Relaxed structures from a DFT study of a stack of MoS2, WS2 and WS2 (bottom to top) in AbA BaB AcA stacking; sites lettered from the bottom, anions in capitals, strained to a common lattice

They can include metastable forms, forms that only their symmetry keeps from distorting, and reference structures, such as a clean host or a free molecule. Many lattices were held, and may come from another functional.

A free-standing sheet (1 Mo, 6 S and 2 W atoms), relaxed in r2SCAN+rVV10:
9
Lattice="2.7476 -1.5863 0 2.7476 1.5863 0 0 0 30" pbc="T T F"
S 0 0 7.183
Mo 1.832 0 8.741
S 0 0 10.3
S 1.832 0 13.428
W 0 0 14.993
S 1.832 0 16.558
S 0 0 19.687
W 3.663 0 21.252
S 0 0 22.817

A free-standing sheet (1 Mo, 6 S and 2 W atoms), relaxed in rev-vdW-DF2:
9
Lattice="2.7435 -1.584 0 2.7435 1.584 0 0 0 30" pbc="T T F"
S 0 0 7.218
Mo 1.829 0 8.787
S 0 0 10.358
S 1.829 0 13.41
W 0 0 14.991
S 1.829 0 16.571
S 0 0 19.623
W 3.658 0 21.203
S 0 0 22.782

A free-standing sheet (1 Mo, 6 S and 2 W atoms), relaxed in optB86b-vdW:
9
Lattice="2.7419 -1.583 0 2.7419 1.583 0 0 0 30" pbc="T T F"
S 0 0 7.2
Mo 1.828 0 8.769
S 0 0 10.341
S 1.828 0 13.408
W 0 0 14.99
S 1.828 0 16.571
S 0 0 19.641
W 3.656 0 21.221
S 0 0 22.801

A free-standing sheet (1 Mo, 6 S and 2 W atoms), relaxed in LDA:
9
Lattice="2.7085 -1.5637 0 2.7085 1.5637 0 0 0 30" pbc="T T F"
S 0 0 7.374
Mo 1.806 0 8.928
S 0 0 10.485
S 1.806 0 13.417
W 0 0 14.985
S 1.806 0 16.552
S 0 0 19.497
W 3.611 0 21.063
S 0 0 22.63
